Relaxed structures: Pm-3m MgAu(110) on I4/mcm CuAl2(110)

5 cells of MgAu(110) on 4 of CuAl2(110), with [1-10] along [001]; the film is strained by +4.2% and +4.1% in the plane and −3.1% along its normal. The learned potential PET-MAD placed the film on the substrate, for up to three pairs of terminations. DFT then relaxed up to 6 Å on each side of the interface, with the rest of the substrate held and the rest of the film rigid, and the same atoms of each slab alone.

The interface (48 Al, 25 Au, 24 Cu and 25 Mg atoms), relaxed in r2SCAN+rVV10:
122
Lattice="4.7912 0 0 0 16.9421 0 0 0 35.84" pbc="T T F"
Al 4.783 0.748 6.957
Al 4.786 3.498 6.955
Al 2.387 4.984 6.957
Al 2.391 7.733 6.955
Al 4.783 9.219 6.957
Al 4.786 11.969 6.955
Al 2.387 13.455 6.957
Al 2.391 16.204 6.955
Al 2.391 2.121 8.206
Al 4.787 6.357 8.206
Al 2.391 10.592 8.206
Al 4.787 14.828 8.206
Cu 1.195 0.005 9.092
Cu 3.589 0.005 9.094
Cu 1.194 4.24 9.094
Cu 3.59 4.241 9.092
Cu 1.195 8.476 9.092
Cu 3.589 8.476 9.094
Cu 1.194 12.711 9.094
Cu 3.59 12.712 9.092
Al 4.786 2.123 9.795
Al 2.39 6.359 9.795
Al 4.786 10.594 9.795
Al 2.39 14.83 9.795
Al 2.392 0.781 11.19
Al 2.393 3.469 11.188
Al 4.788 5.017 11.19
Al 4.789 7.705 11.188
Al 2.392 9.252 11.19
Al 2.393 11.94 11.188
Al 4.788 13.488 11.19
Al 4.789 16.175 11.188
Al 0 2.118 12.515
Al 2.396 6.353 12.515
Al 0 10.589 12.515
Al 2.396 14.824 12.515
Cu 1.199 0.014 13.305
Cu 3.593 0.019 13.302
Cu 1.198 4.224 13.305
Cu 3.593 4.218 13.303
Cu 1.199 8.479 13.265
Cu 3.59 8.478 13.26
Cu 1.198 12.701 13.264
Cu 3.59 12.701 13.259
Al 4.79 6.358 13.915
Al 4.79 14.823 13.914
Al 2.394 2.119 14.05
Al 2.395 10.59 14.017
Al 2.386 7.694 15.33
Al 0.01 9.24 15.342
Al 0.009 11.937 15.341
Al 2.386 13.484 15.328
Al 2.399 4.935 15.432
Al 2.4 16.244 15.43
Al 0.006 0.754 15.457
Al 0.006 3.482 15.457
Al 0.002 6.336 16.52
Al 0.002 14.842 16.517
Al 2.413 2.118 16.71
Al 2.36 10.589 16.691
Cu 3.599 8.489 17.382
Cu 3.599 12.688 17.381
Cu 1.187 8.513 17.497
Cu 1.187 12.665 17.493
Cu 1.217 4.257 17.608
Cu 3.595 4.256 17.619
Cu 1.218 16.921 17.606
Cu 3.595 16.921 17.619
Al 2.397 6.443 17.789
Al 2.397 14.734 17.785
Al 4.724 10.59 17.907
Al 0.015 2.117 18.016
Au 0.002 6.641 19.178
Au 0.003 14.534 19.174
Mg 2.428 2.111 19.795
Mg 2.718 8.783 19.887
Mg 2.712 12.382 19.885
Au 0.049 0.426 20.047
Au 0.047 3.799 20.048
Mg 2.454 5.345 20.232
Mg 2.454 15.819 20.232
Au 0.461 10.58 20.296
Au 2.721 10.579 22.097
Au 2.341 0.583 22.22
Mg 4.757 2.11 22.216
Au 2.344 3.636 22.219
Mg 0.106 5.566 22.186
Au 2.606 7.26 22.209
Mg 0.222 8.783 22.231
Mg 0.215 12.374 22.232
Au 2.597 13.901 22.208
Mg 0.103 15.593 22.183
Au 0.128 0.415 24.439
Mg 2.523 2.109 24.439
Au 0.128 3.804 24.439
Mg 2.523 5.498 24.439
Au 0.128 7.192 24.439
Mg 2.523 8.886 24.439
Au 0.128 10.581 24.439
Mg 2.523 12.275 24.439
Au 0.128 13.969 24.439
Mg 2.523 15.663 24.439
Au 2.515 0.413 26.658
Mg 0.125 2.111 26.663
Au 2.515 3.801 26.658
Mg 0.125 5.5 26.663
Au 2.515 7.19 26.658
Mg 0.125 8.888 26.663
Au 2.515 10.578 26.658
Mg 0.125 12.277 26.663
Au 2.515 13.967 26.658
Mg 0.125 15.665 26.663
Au 0.12 0.415 28.781
Au 0.12 3.804 28.781
Au 0.12 7.192 28.781
Au 0.12 10.581 28.781
Au 0.12 13.969 28.781
Mg 2.519 2.11 28.901
Mg 2.519 5.499 28.901
Mg 2.519 8.887 28.901
Mg 2.519 12.276 28.901
Mg 2.519 15.664 28.901

The strained slab of Pm-3m MgAu(110) alone (25 Au and 25 Mg atoms), relaxed in r2SCAN+rVV10:
50
Lattice="4.7912 0 0 0 16.9421 0 0 0 22.4" pbc="T T F"
Mg 2.537 2.105 6.724
Mg 2.537 5.493 6.724
Mg 2.537 8.882 6.724
Mg 2.537 12.27 6.724
Mg 2.537 15.658 6.724
Au 0.141 0.41 6.856
Au 0.141 3.799 6.856
Au 0.141 7.187 6.856
Au 0.141 10.576 6.856
Au 0.141 13.964 6.856
Au 2.538 0.41 8.968
Mg 0.142 2.105 8.989
Au 2.538 3.799 8.968
Mg 0.142 5.493 8.989
Au 2.538 7.187 8.968
Mg 0.142 8.882 8.989
Au 2.538 10.575 8.968
Mg 0.142 12.27 8.989
Au 2.538 13.964 8.968
Mg 0.142 15.658 8.989
Au 0.142 0.41 11.201
Mg 2.538 2.104 11.201
Au 0.142 3.799 11.201
Mg 2.538 5.493 11.201
Au 0.142 7.187 11.201
Mg 2.538 8.881 11.201
Au 0.142 10.575 11.201
Mg 2.538 12.27 11.201
Au 0.142 13.964 11.201
Mg 2.538 15.658 11.201
Au 2.53 0.408 13.419
Mg 0.14 2.106 13.424
Au 2.53 3.796 13.419
Mg 0.14 5.495 13.424
Au 2.53 7.185 13.419
Mg 0.14 8.883 13.424
Au 2.53 10.573 13.419
Mg 0.14 12.272 13.424
Au 2.53 13.962 13.419
Mg 0.14 15.66 13.424
Au 0.135 0.411 15.542
Au 0.135 3.799 15.542
Au 0.135 7.187 15.542
Au 0.135 10.576 15.542
Au 0.135 13.964 15.542
Mg 2.534 2.105 15.662
Mg 2.534 5.494 15.662
Mg 2.534 8.882 15.662
Mg 2.534 12.271 15.662
Mg 2.534 15.659 15.662

The interface (48 Al, 25 Au, 24 Cu and 25 Mg atoms), relaxed in r2SCAN+rVV10:
122
Lattice="4.7912 0 0 0 16.9421 0 0 0 35.84" pbc="T T F"
Al 4.788 2.121 6.931
Al 2.392 6.357 6.931
Al 4.788 10.592 6.931
Al 2.392 14.828 6.931
Cu 1.197 0.002 7.37
Cu 3.594 0 7.366
Cu 1.199 4.236 7.366
Cu 3.593 4.237 7.37
Cu 1.197 8.473 7.37
Cu 3.594 8.471 7.366
Cu 1.199 12.707 7.366
Cu 3.593 12.709 7.37
Al 2.395 2.119 8.079
Al 0 6.355 8.079
Al 2.395 10.59 8.079
Al 0 14.826 8.079
Al 4.79 0.754 9.472
Al 4.79 3.489 9.471
Al 2.394 4.99 9.472
Al 2.394 7.725 9.471
Al 4.79 9.226 9.472
Al 4.79 11.96 9.471
Al 2.394 13.461 9.472
Al 2.394 16.196 9.471
Al 2.396 2.118 10.806
Al 0 6.354 10.806
Al 2.396 10.589 10.806
Al 0 14.825 10.806
Cu 1.198 0 11.558
Cu 3.593 0 11.558
Cu 1.198 4.236 11.558
Cu 3.593 4.236 11.558
Cu 1.198 8.471 11.558
Cu 3.593 8.471 11.558
Cu 1.198 12.707 11.558
Cu 3.593 12.707 11.558
Al 0 2.118 12.327
Al 2.396 6.353 12.327
Al 0 10.589 12.327
Al 2.396 14.824 12.327
Al 2.377 0.8 13.627
Al 2.377 11.904 13.626
Al 4.768 13.482 13.624
Al 4.767 16.166 13.624
Al 2.424 3.485 13.66
Al 0.021 5.01 13.657
Al 0.021 7.695 13.657
Al 2.424 9.219 13.661
Al 0.002 2.132 15.005
Al 2.459 6.352 15.046
Al 0.003 10.57 15.005
Al 2.348 14.822 14.982
Cu 1.156 0.001 15.702
Cu 1.157 12.701 15.701
Cu 3.544 12.705 15.717
Cu 3.543 16.939 15.718
Cu 3.646 4.247 15.78
Cu 1.244 4.26 15.778
Cu 1.244 8.443 15.78
Cu 3.646 8.456 15.782
Al 4.766 14.822 16.489
Al 2.401 2.101 16.581
Al 2.4 10.602 16.58
Al 0.051 6.351 16.785
Al 4.673 0.592 17.803
Al 0.103 3.302 17.778
Al 0.102 9.399 17.782
Al 4.677 12.109 17.801
Al 2.307 13.468 17.788
Al 2.304 16.174 17.79
Al 2.518 4.854 17.888
Al 2.519 7.843 17.889
Au 3.382 3.106 19.86
Au 3.328 6.345 19.86
Au 3.38 9.581 19.866
Au 3.579 13.049 20.003
Mg 1.04 14.813 20.029
Au 3.583 16.58 20.003
Mg 1.225 1.348 20.076
Mg 1.223 11.338 20.075
Mg 0.907 4.716 20.182
Mg 0.905 7.969 20.18
Mg 3.493 1.323 22.218
Mg 3.395 4.672 22.233
Mg 3.396 8.011 22.235
Mg 3.496 11.363 22.218
Au 1.069 13.109 22.204
Mg 3.455 14.814 22.222
Au 1.065 16.518 22.203
Au 1.089 2.959 22.276
Au 0.966 6.343 22.316
Au 1.096 9.726 22.275
Mg 1.047 1.26 24.477
Au 3.442 2.954 24.477
Mg 1.047 4.648 24.477
Au 3.442 6.343 24.477
Mg 1.047 8.037 24.477
Au 3.442 9.731 24.477
Mg 1.047 11.425 24.477
Au 3.442 13.119 24.477
Mg 1.047 14.813 24.477
Au 3.442 16.508 24.477
Mg 3.44 1.262 26.7
Au 1.039 2.952 26.696
Mg 3.44 4.65 26.7
Au 1.039 6.34 26.696
Mg 3.44 8.039 26.7
Au 1.039 9.729 26.696
Mg 3.44 11.427 26.7
Au 1.039 13.117 26.696
Mg 3.44 14.816 26.7
Au 1.039 16.506 26.696
Au 3.435 2.954 28.818
Au 3.435 6.343 28.818
Au 3.435 9.731 28.818
Au 3.435 13.12 28.818
Au 3.435 16.508 28.818
Mg 1.043 1.261 28.939
Mg 1.043 4.649 28.939
Mg 1.043 8.038 28.939
Mg 1.043 11.426 28.939
Mg 1.043 14.815 28.939
